Relaxed structures: R-3m PtCoO2(01-12) on P63/mmc Mg(0001)

2 cells of PtCoO2(01-12) on 4 of Mg(0001), with [2-1-10] along [1-100]; the film is strained by +2.0% and −3.4% in the plane and +0.6% along its normal. The learned potential PET-MAD placed the film on the substrate, for up to three pairs of terminations. DFT then relaxed up to 6 Å on each side of the interface, with the rest of the substrate held and the rest of the film rigid, and the same atoms of each slab alone.

The strained slab of R-3m PtCoO2(01-12) alone (10 Co, 20 O and 10 Pt atoms), relaxed in r2SCAN+rVV10:
40
Lattice="0 5.4417 0 -6.2835 0 0 0 0 24" pbc="T T F"
O -0.868 2.189 6.802
O -0.868 4.91 6.802
Co -1.976 0.829 7.314
Pt -5.251 2.19 7.341
Co -1.976 3.55 7.314
Pt -5.251 4.911 7.341
O -3.257 2.189 7.777
O -3.257 4.91 7.777
O -1.601 0.829 9.132
O -1.601 3.55 9.132
Co -2.804 2.189 9.622
Co -2.804 4.91 9.622
Pt -5.945 0.83 9.662
Pt -5.945 3.55 9.662
O -4.002 0.829 10.166
O -4.002 3.55 10.166
O -2.321 2.19 11.473
O -2.321 4.91 11.473
Co -3.517 0.829 12
Pt -0.376 2.191 12
Co -3.517 3.549 12
Pt -0.376 4.912 12
O -4.705 2.189 12.529
O -4.705 4.91 12.529
O -3.026 0.828 13.819
O -3.026 3.549 13.819
Pt -1.074 0.828 14.311
Pt -1.074 3.548 14.311
Co -4.209 2.187 14.364
Co -4.209 4.908 14.364
O -5.4 0.827 14.865
O -5.4 3.548 14.865
O -3.743 2.187 16.225
O -3.743 4.908 16.225
Pt -1.756 2.189 16.636
Pt -1.756 4.91 16.636
Co -5.028 0.826 16.674
Co -5.028 3.546 16.674
O -6.145 2.186 17.18
O -6.145 4.907 17.18
